Relaxed structures: amorphous Si61Al15Mg13B11 oxynitride with 60% N

A learned potential made each cell by melting and quenching, and DFT then relaxed it at 0 K.

A cell of the glass, with its volume free (Al6B5Mg5N33O22Si25), relaxed in r2SCAN+rVV10:
96
Lattice="10.3848 0 0 0 10.3848 0 0 0 10.3848" pbc="T T T"
Al 8.435 9.131 0.286
N 2.191 9.989 0.292
N 5.31 1.414 0.433
N 8.127 0.501 0.802
Mg 1.665 3.37 0.755
N 0.906 7.151 0.781
N 3.803 7.792 0.751
N 10.131 2.397 0.888
Al 2.605 6.297 0.977
Si 6.812 1.439 1.222
Si 8.996 3.695 1.163
B 2.458 0.597 1.318
O 2.787 1.91 1.288
O 8.717 7.794 1.35
Si 2.759 8.834 1.538
Si 9.897 6.735 1.648
N 7.57 2.988 1.814
N 2.413 4.807 1.912
N 9.538 5.065 1.98
Al 4.425 1.811 2.212
N 4.942 3.616 2.367
O 6.15 0.914 2.621
N 2.702 10.245 2.563
Mg 9.903 1.437 2.793
O 2.173 7.81 2.762
Si 6.5 3.881 2.852
Si 3.752 4.718 2.873
O 4.441 6.232 2.971
O 6.332 8.244 3.021
N 6.995 5.461 3.198
O 10.071 6.975 3.354
Si 5.878 6.705 3.478
Al 8.808 5.541 3.61
Si 1.014 7.812 3.87
O 8.612 0.701 4.117
N 1.049 1.571 4.148
N 4.195 1.592 4.131
Si 1.983 0.123 4.193
Al 6.846 1.059 4.192
O 6.751 2.914 4.355
N 0.532 9.354 4.359
N 3.508 4.414 4.583
Si 6.531 8.689 4.622
B 4.375 0.287 4.803
O 0.932 4.287 4.836
O 8.166 8.717 4.913
O 1.7 6.866 5.059
O 5.888 7.232 5.093
Si 9.353 9.888 5.07
N 5.805 10.179 5.125
Si 3.845 2.84 5.229
N 3.221 9.999 5.328
Si 1.052 2.715 5.367
N 8.743 5.148 5.353
Si 2.196 5.191 5.352
B 6.483 3.019 5.76
N 2.511 2.56 6.302
N 5.202 2.943 6.31
N 10.174 2.72 6.539
O 7.588 2.832 6.507
Si 8.874 3.825 6.468
Si 8.567 6.302 6.604
O 9.902 7.253 6.675
N 9.462 10.315 6.681
Al 1.295 7.198 6.869
N 2.228 5.576 6.989
Mg 4.295 9.835 7.143
O 7.434 7.361 7.217
Si 10.065 1.262 7.496
B 5.115 2.507 7.69
N 8.509 4.975 7.73
Si 2.583 1.969 7.92
Mg 9.119 8.777 7.953
N 1.303 0.853 8.204
N 4.195 1.379 8.22
O 4.916 8.312 8.352
N 1.304 8.235 8.46
Si 2.277 4.952 8.554
Si 6.507 7.712 8.57
O 9.162 1.805 8.776
N 5.783 2.945 8.83
O 2.391 3.326 8.904
Si 9.412 5.276 9.082
Mg 6.686 4.615 9.246
N 0.696 5.291 9.17
O 7.459 8.88 9.192
O 9.349 6.944 9.306
Si 1.213 9.834 9.274
B 5.11 1.895 9.523
N 3.189 5.942 9.546
Si 0.666 7.036 9.536
N 6.012 6.459 9.553
Si 4.423 7.099 9.703
N 9.979 9.902 9.823
O 8.524 4.371 10.105
Si 9.419 1.127 10.25

A cell of the glass, with its volume free (Al7B4Mg6N35O24Si27), relaxed in r2SCAN+rVV10:
103
Lattice="10.6946 0 0 0 10.6946 0 0 0 10.6946" pbc="T T T"
Si 4.664 4.158 0.166
O 1.786 6.547 0.414
O 2.275 9.594 0.405
Si 1.608 4.885 0.515
O 7.913 5.8 0.93
O 0.306 2.2 1.025
N 3.126 4.197 1.026
Si 6.305 10.664 1.023
N 2.852 1.475 1.142
Al 9.626 6.083 1.073
N 5.54 7.039 1.147
N 9.95 8.017 1.327
N 5.824 4.251 1.426
N 6.349 1.597 1.465
N 4.794 9.904 1.486
Si 3.177 10.472 1.464
N 0.193 4.807 1.573
N 7.265 9.338 1.665
Si 6.522 5.74 1.813
Mg 1.325 8.225 1.854
Si 5.699 8.516 1.948
Si 3.113 2.866 2.157
Si 0.233 3.223 2.283
Si 8.861 9.047 2.344
Si 6.013 2.874 2.467
O 9.63 10.436 2.693
O 2.486 9.737 2.77
O 1.753 3.171 3.022
N 4.424 2.917 3.249
N 6.96 5.821 3.487
O 5.62 8.298 3.55
N 10.142 2.465 3.589
N 7.216 3.078 3.597
O 8.582 8.279 3.848
N 1.272 7.789 3.907
Si 10.138 0.599 4.048
B 0.909 6.554 4.278
Al 6.992 7.44 4.26
Si 1.858 9.432 4.3
Si 8.633 2.578 4.421
O 0.63 5.355 4.548
Si 4.134 3.982 4.586
Si 7.099 4.485 4.56
N 3.7 5.648 4.694
N 0.829 10.663 4.675
N 8.776 1.001 5.038
Mg 1 3.461 4.983
Mg 5.381 9.488 5.048
N 3.24 9.074 5.317
O 2.954 3.145 5.398
N 8.546 3.976 5.427
N 5.928 0.693 5.501
N 5.618 4.418 5.505
B 4.82 5.688 5.617
Al 3.146 7.144 5.713
O 8.765 6.39 5.923
Al 8.792 8.099 5.853
N 6.897 8.2 5.919
B 4.87 1 6.176
Al 7.552 0.774 6.373
Si 8.94 5.032 6.733
N 4.77 6.64 6.664
N 3.645 0.946 6.798
O 1.789 6.99 6.804
Si 3.368 9.886 6.849
Si 2.974 2.572 6.978
N 10.148 8.506 6.999
Si 5.832 7.855 7.242
N 1.263 2.696 7.259
O 4.849 9.258 7.303
O 10.263 0.368 7.448
O 10.49 5.045 7.411
O 7.935 10.067 7.403
O 7.406 2.055 7.533
Si 1.029 8.177 7.562
O 3.946 3.509 7.761
Mg 5.546 4.547 7.764
N 2.046 9.552 7.759
Si 9.451 9.752 7.919
N 7.827 4.694 8.02
Si 0.286 1.55 8.182
Si 0.443 3.887 8.354
Si 8.175 3.064 8.516
N 9.856 2.769 8.628
N 6.378 7.604 8.857
Mg 7.188 9.477 9.202
N 0.958 8.064 9.421
N 1.262 0.987 9.466
Mg 7.757 6.097 9.5
N 9.248 9.363 9.541
Al 1.715 9.922 9.483
O 3.387 7.499 9.606
O 5.033 5.267 9.719
N 1.397 3.884 9.817
O 7.51 2.909 9.997
O 9.638 6.499 9.986
Al 5.033 7.03 10.011
B 2.127 7.344 9.978
N 6.347 0.285 10.053
O 4.904 2.718 10.142
Si 10.047 8.086 10.216
Si 6.307 1.91 10.425
Si 1.551 2.104 10.664

A cell of the glass, with its volume free (Al6B5Mg6N35O22Si26), relaxed in r2SCAN+rVV10:
100
Lattice="10.403 0 0 0 10.403 0 0 0 10.403" pbc="T T T"
N 8.014 3.341 0.018
Si 7.015 1.903 0.119
N 0.718 3.279 0.085
Si 3.131 7.396 0.05
N 8.058 0.576 0.183
Si 7.161 4.795 0.401
O 4.071 0.929 0.551
Si 4.353 9.744 0.587
N 8.361 8.524 0.835
O 0.897 0.164 0.895
B 8.388 7.217 0.971
N 8.334 5.874 1.137
N 5.846 4.747 1.453
O 6.151 1.873 1.588
Mg 4.615 3.181 1.62
Si 5.062 6.237 1.567
Si 0.986 3.217 1.758
N 2.992 6.974 1.827
Al 8.663 10.219 1.81
O 0.258 6.136 2.003
N 4.359 9.357 2.174
N 9.818 3.552 2.378
N 2.144 4.341 2.418
Si 9.365 5.196 2.363
Si 1.021 0.361 2.504
Si 1.781 5.978 2.591
N 1.777 1.937 2.721
O 5.776 7.015 2.732
O 7.179 10.141 2.763
Si 3.179 8.506 2.887
N 9.792 0.7 3.095
Si 6.521 1.2 3.142
N 1.572 9.199 3.196
Si 9.136 2.376 3.473
Mg 5.835 8.835 3.535
O 4.289 3.018 3.569
Si 2.642 3.178 3.593
N 7.535 2.292 3.815
O 8.581 5.32 3.795
O 5.372 0.597 4.209
Mg 6.638 6.012 4.152
N 1.637 6.527 4.206
O 3.802 8.079 4.333
O 9.747 7.788 4.356
Si 0.927 8.132 4.428
O 7.122 7.867 4.727
O 9.755 2.872 4.97
N 2.567 3.874 5.156
Mg 9.656 0.635 5.326
Al 4.505 3.677 5.291
Al 9.255 4.635 5.335
Si 1.807 5.404 5.517
Si 8.504 7.618 5.476
N 5.462 5.208 5.609
Si 4.898 0.727 5.806
O 1.164 1.027 5.828
B 2.032 10.394 5.929
Al 3.405 8.442 6.014
N 1.376 8.917 5.984
N 3.438 10.283 6.015
N 0.381 4.958 6.273
N 4.853 2.33 6.431
N 8.419 6.105 6.36
N 8.965 9.027 6.381
Mg 1.147 2.936 6.563
N 2.818 6.246 6.642
Si 4.606 6.244 6.61
O 4.895 7.824 6.727
N 6.283 0.321 6.795
Si 7.719 9.927 7.218
N 8.775 0.875 7.278
N 7.509 3.082 7.318
Mg 6.94 5.012 7.34
Si 0.113 8.872 7.308
Si 6.173 2.008 7.471
B 8.628 2.297 7.54
Al 9.874 5.921 7.566
O 0.167 7.437 7.982
B 9.969 0.904 8.139
O 2.058 4.122 8.203
N 4.586 5.567 8.23
N 9.939 2.428 8.281
Si 2.858 5.555 8.25
N 0.356 10.166 8.418
O 7.632 9.048 8.588
N 2.555 1.518 8.928
O 9.5 4.98 8.967
N 5.806 1.912 9.196
O 6.673 5.579 9.384
B 5.321 6.006 9.357
Si 2.152 3.093 9.532
O 2.261 6.381 9.518
Si 9.62 3.509 9.611
Si 4.111 1.92 9.661
Al 1.739 10.389 9.71
N 3.025 9.03 10.085
Si 7.387 9.485 10.119
N 3.613 3.435 10.296
O 5.798 9.421 10.308
N 4.765 6.799 10.399

A cell of the glass, with its volume free (Al6B5Mg5N33O22Si25), relaxed in r2SCAN+rVV10:
96
Lattice="10.152 0 0 0 10.152 0 0 0 10.152" pbc="T T T"
Mg 3.184 5.185 0.096
O 7.402 6.092 0.069
Si 7.062 0.869 0.174
Si 5.537 3.416 0.732
N 5.708 1.736 0.793
N 0.419 9.596 0.798
Si 0.235 7.91 0.926
N 1.061 4.62 1.021
O 4.866 5.741 1.077
Si 4.482 7.349 1.074
O 3.888 3.523 1.189
N 6.114 7.92 1.171
Si 0.681 2.981 1.424
N 7.815 0.402 1.676
Al 6.574 5.955 1.688
O 6.625 4.08 1.75
O 1.351 7.173 1.848
N 9.042 8.129 1.974
Si 9.359 9.842 2.026
Si 1.238 5.647 2.366
Al 6.56 9.239 2.394
Mg 7.44 2.427 2.533
N 9.491 2.875 2.568
O 4.849 9.844 2.556
N 1.872 2.509 2.707
N 3.924 7.547 2.713
Si 3.295 3.639 2.791
N 2.724 5.256 3.049
B 3.945 8.912 3.017
O 9.924 5.61 3.129
N 7.457 6.392 3.284
Si 8.989 7.023 3.254
B 3.169 6.609 3.544
N 10.087 0.29 3.556
Si 0.413 1.965 3.583
Mg 4.185 1.088 3.726
N 4.437 3.112 3.899
O 3.024 9.495 3.889
O 6.976 9.46 4.127
Al 8.947 4.082 4.23
O 7.242 3.413 4.292
O 9.759 7.864 4.388
B 6.716 6.473 4.51
N 2.41 7.187 4.602
N 5.57 5.705 4.715
B 2.363 8.581 4.691
Si 5.701 4.016 4.79
Si 10.054 9.374 4.933
O 0.024 2.763 4.99
O 4.65 0.921 5.531
O 9.124 5.23 5.496
Si 7.384 9.013 5.622
N 7.303 7.315 5.674
N 1.432 9.052 5.722
Mg 3.572 2.71 5.879
Al 1.441 7.075 6.219
N 8.913 9.65 6.159
N 1.947 4.135 6.303
N 1.982 1.465 6.386
N 5.304 3.787 6.433
Si 0.947 2.779 6.456
Si 8.548 6.304 6.565
Mg 5.69 6.044 6.764
O 6.377 9.753 6.925
Si 4.779 0.398 7.014
Si 1.989 10.076 7.04
N 9.934 7.216 7.099
N 2.934 6.647 7.302
O 9.895 2.607 7.546
N 3.577 9.384 7.519
Si 2.543 5.01 7.57
N 7.508 5.579 7.633
Si 9.51 8.81 7.657
Si 5.101 3.351 8.002
N 4.672 1.706 8.105
O 5.417 7.394 8.292
Si 3.772 7.758 8.349
B 6.914 9.538 8.27
N 0.775 9.786 8.276
O 3.728 4.281 8.501
N 8.057 8.744 8.573
O 1.424 5.04 8.769
Si 9.435 2.569 9.091
Si 7.5 4.873 9.097
O 8.13 1.621 9.329
N 6.097 3.882 9.304
N 6.109 9.921 9.381
N 9.036 4.174 9.551
Al 6.782 7.694 9.564
Al 4.51 0.832 9.732
Si 1.235 0.41 9.817
Si 0.203 5.227 9.775
O 10.049 6.817 9.932
N 3.357 7.502 9.977
O 2.827 0.531 10.068
N 0.558 2.03 10.132

A cell of the glass, with its volume free (Al7B4Mg6N35O24Si27), relaxed in r2SCAN+rVV10:
103
Lattice="10.5856 0 0 0 10.5856 0 0 0 10.5856" pbc="T T T"
N 1.073 1.416 0.025
N 6.345 2.231 0.008
Mg 10.368 7.616 0.096
Si 10.178 0.739 0.365
Si 4.981 1.224 0.376
O 6.17 7.397 0.526
N 3.873 8.52 0.509
N 9.777 9.576 0.453
O 3.637 2.22 0.847
N 2.199 4.695 1.088
Si 2.136 1.352 1.298
N 9.927 4.016 1.342
N 7.647 5.612 1.305
Mg 8.268 2.512 1.509
Al 3.827 3.97 1.505
O 10.147 6.776 1.778
N 5.227 0.384 1.859
Si 3.174 9.011 1.939
O 2.542 10.508 1.939
O 9.668 0.983 1.991
Si 0.928 3.864 1.95
Si 6.223 6.459 1.972
N 4.928 5.353 2.073
Si 9.189 5.414 2.057
O 7.718 9.826 2.101
O 1.902 7.995 2.197
Si 9.322 9.956 2.196
N 1.579 2.333 2.54
Si 6.622 0.144 2.833
Al 0.336 7.86 3.018
O 4.236 3.283 3.145
Al 4.789 1.621 3.205
N 6.897 1.807 3.242
Mg 2.823 6.585 3.292
O 4.019 8.481 3.294
N 6.429 7.201 3.446
N 10.107 9.342 3.463
N 1.107 4.269 3.637
Si 5.076 4.662 3.696
N 9.168 5.413 3.749
B 1.291 2.821 3.88
Si 5.463 8.382 4.119
O 6.17 9.845 4.139
Si 0.105 5.381 4.407
N 0.948 6.856 4.445
O 3.97 0.867 4.514
N 6.465 4.295 4.531
N 3.941 5.59 4.605
Si 7.055 2.705 4.736
Mg 7.606 6.14 4.744
Mg 0.094 10.492 5.039
N 0.874 2.183 5.136
N 8.53 2.738 5.601
O 6.125 1.747 5.728
B 1.159 7.563 5.664
O 5.144 8.038 5.715
Si 10.13 3.091 5.87
O 10.582 4.716 5.942
B 4.26 5.702 5.865
N 1.277 9.025 5.881
Si 4.646 1.131 5.952
N 8.648 7.618 6.291
N 9.094 0.159 6.36
O 3.817 2.499 6.446
Si 8.522 9.275 6.913
Si 8.644 1.669 7.042
Al 1.547 2.178 6.955
N 1.454 6.865 6.991
N 4.448 10.381 7.034
N 4.526 5.35 7.138
Si 5.422 8.941 7.084
O 6.931 9.451 7.078
B 9.132 6.781 7.196
O 2.136 3.921 7.335
Si 1.727 8.475 7.371
N 10.279 2.533 7.492
Si 3.776 3.777 7.461
Al 0.765 5.255 7.57
O 2.25 1.006 7.974
O 9.624 5.911 7.99
N 7.362 2.062 8.157
Si 3.42 0.01 8.438
O 9.279 9.147 8.425
N 5.205 7.957 8.502
Si 5.019 6.225 8.621
N 2.561 9.027 8.682
O 4.517 3.389 8.819
Al 6.28 3.4 9.072
N 6.446 5.374 9.224
O 0.936 4.767 9.313
N 3.545 6.149 9.532
Mg 10.475 2.98 9.584
Si 7.446 1.198 9.653
N 4.429 0.205 9.758
Si 3.028 7.813 9.853
Si 8.51 9.183 9.859
N 7.094 10.063 9.918
O 8.438 7.48 10.032
Al 5.427 9.11 10.137
N 8.998 1.611 10.181
Si 2.083 5.506 10.2
O 1.525 7.109 10.247
Si 7.272 6.34 10.371

A cell of the glass, with its volume free (Al6B5Mg5N33O22Si25), relaxed in r2SCAN+rVV10:
96
Lattice="10.5106 0 0 0 10.5106 0 0 0 10.5106" pbc="T T T"
Si 6.418 7.435 0.023
O 2.819 7.074 0.068
O 6.553 3.347 0.229
N 3.366 0.424 0.258
N 0.511 1.459 0.271
Al 9.155 8.43 0.538
O 1.179 4.386 0.591
Si 6.664 1.644 0.723
Al 3.837 2.092 0.896
Si 1.689 7.808 0.904
Si 5.657 4.504 1.074
N 8.34 1.613 1.21
N 4.052 3.977 1.172
Al 0.834 2.888 1.372
B 3.21 10.206 1.465
O 6.398 7.903 1.612
N 2.199 9.225 1.639
N 5.431 1.606 1.881
O 2.365 2.372 2.08
O 4.2 6.739 2.282
N 1.317 6.938 2.361
N 9.472 8.705 2.393
N 6.372 5.166 2.508
O 10.109 3.019 2.653
Si 5.791 6.819 2.659
Si 8.777 2.039 2.804
Al 3.358 3.572 2.912
N 3.598 10.43 2.891
B 2.324 9.704 3.048
B 9.187 9.9 3.001
Si 2.85 6.563 3.176
Si 0.37 8.06 3.267
Si 4.844 1.043 3.388
N 8.971 0.526 3.66
N 7.607 2.881 3.766
Si 7.369 4.602 3.802
N 2.785 5.018 3.839
N 1.194 9.46 3.879
O 4.106 2.435 4.047
Mg 0.044 4.415 3.991
N 8.826 5.505 4.01
O 6.226 7.311 4.094
O 3.084 7.678 4.307
N 5.861 0.638 4.723
Si 8.948 6.86 4.939
N 0.013 7.495 4.878
O 0.174 1.546 5.03
Si 7.037 1.825 5.11
O 6.572 4.932 5.2
B 9.525 0.751 5.308
B 6.317 7.715 5.413
Si 2.573 4.805 5.531
Si 0.744 9.053 5.496
N 1.164 3.946 5.587
N 7.824 7.778 5.81
Si 3.528 7.801 5.874
N 8.435 1.551 6.041
Mg 4.197 2.041 6.009
N 9.847 9.935 5.961
N 5.17 8.129 6.127
Si 0.934 2.4 6.165
O 6.085 2.703 6.227
N 3.192 6.193 6.405
N 2.269 9.008 6.396
O 2.282 1.412 6.495
O 3.622 3.853 6.53
Mg 5.753 9.991 6.506
Si 6.72 4.184 6.62
Si 8.675 8.972 6.873
Si 2.545 10.451 7.308
O 0.023 2.493 7.496
Si 8.886 2.456 7.496
Si 4.039 5.158 7.479
O 4.16 0.161 7.569
N 8.072 3.973 7.557
O 5.692 5.021 7.609
N 7.421 9.783 7.635
O 9.809 8.249 7.827
N 1.55 10.413 8.697
Si 7.718 0.139 9.017
N 8.628 1.632 8.957
N 3.507 5.306 9.029
Al 0.114 9.238 9.004
Mg 7.063 4.619 9.219
Mg 4.756 10.04 9.47
N 5.134 8.053 9.589
O 2.766 2.515 9.726
Si 1.935 1.044 9.932
Si 4.23 6.635 9.855
N 6.396 0.529 9.996
N 9.129 9.969 10.016
Al 2.681 4.256 10.275
O 8.011 7.387 10.25
Si 9.423 1.154 10.41
N 5.745 5.818 10.477
O 0.361 8.065 10.452
